Relaxed crystal structures

Bi3IrSi4Te12 (R3), relaxed in r2SCAN+rVV10:
{"group": "R3", "cell": {"a": 7.13, "c": 43.229}, "sites": [["Bi", "3a", 0, 0, 0.3324], ["Bi", "3a", 0, 0, 0.6666], ["Bi", "3a", 0, 0, 0.8335], ["Ir", "3a", 0, 0, 0.1667], ["Si", "3a", 0, 0, 0.0275], ["Si", "3a", 0, 0, 0.9737], ["Si", "3a", 0, 0, 0.4737], ["Si", "3a", 0, 0, 0.5262], ["Te", "9b", 0.3307, -0.003, 0.047], ["Te", "9b", 0.6742, 0.0046, 0.9527], ["Te", "9b", 0.3698, 0.0464, 0.5409], ["Te", "9b", 0.3701, 0.3244, 0.4592]]}

Bi2Te3 (P-3m1), relaxed in r2SCAN+rVV10:
{"group": "P-3m1", "cell": {"a": 4.376, "c": 10.749}, "sites": [["Te", "1a", 0, 0, 0], ["Bi", "2d", "1/3", "2/3", 0.1906], ["Te", "2d", "1/3", "2/3", 0.6494]]}

La2Bi3RhTe9 (P31m), relaxed in r2SCAN+rVV10:
{"group": "P31m", "cell": {"a": 7.647, "c": 10.143}, "sites": [["Rh", "1a", 0, 0, 0.258], ["La", "2b", "1/3", "2/3", 0.2257], ["Bi", "3c", 0.3379, 0, 0.6274], ["Te", "3c", 0.2726, 0, 0.0914], ["Te", "3c", 0.6963, 0, 0.417], ["Te", "1a", 0, 0, 0.7842], ["Te", "2b", "1/3", "2/3", 0.7964]]}

Bi2Te3 (R-3m), relaxed in r2SCAN+rVV10:
{"group": "R-3m", "cell": {"a": 4.366, "c": 34.633}, "sites": [["Te", "3a", 0, 0, 0], ["Bi", "6c", 0, 0, 0.274], ["Te", "6c", 0, 0, 0.4424]]}

Bi2Te3 (Fddd), relaxed in r2SCAN+rVV10:
{"group": "Fddd", "origin": 2, "cell": {"a": 12.499, "b": 8.745, "c": 26.605}, "sites": [["Bi", "16g", 0.125, 0.125, 0.0449], ["Bi", "16g", 0.125, 0.125, 0.3658], ["Te", "16f", 0.125, 0.3836, 0.125], ["Te", "32h", 0.127, 0.3702, 0.4598]]}

BiAsTe3 (Fdd2), relaxed in r2SCAN+rVV10:
{"group": "Fdd2", "cell": {"a": 8.609, "b": 26.258, "c": 11.933}, "sites": [["Bi", "16b", 0.0112, 0.919, 0], ["As", "16b", 0.0015, 0.2343, 0.9814], ["Te", "16b", 0.2641, 0.0042, 0.0094], ["Te", "16b", 0.2594, 0.3311, -0.0124], ["Te", "16b", 0.7436, 0.3281, 1.0137]]}

PbBi2Te7 (P-3m1), relaxed in r2SCAN+rVV10:
{"group": "P-3m1", "cell": {"a": 4.373, "c": 20.905}, "sites": [["Pb", "1a", 0, 0, 0], ["Te", "2d", "1/3", "2/3", 0.0948], ["Bi", "2d", "1/3", "2/3", 0.8068], ["Te", "2c", 0, 0, 0.2752], ["Te", "2d", "1/3", "2/3", 0.4167], ["Te", "1b", 0, 0, 0.5]]}

BiSbTe3 (P3m1), relaxed in r2SCAN+rVV10:
{"group": "P3m1", "cell": {"a": 4.321, "c": 10.67}, "sites": [["Te", "1a", 0, 0, 0], ["Bi", "1b", "1/3", "2/3", 0.1944], ["Te", "1c", "2/3", "1/3", 0.359], ["Sb", "1c", "2/3", "1/3", 0.816], ["Te", "1b", "1/3", "2/3", 0.6594]]}
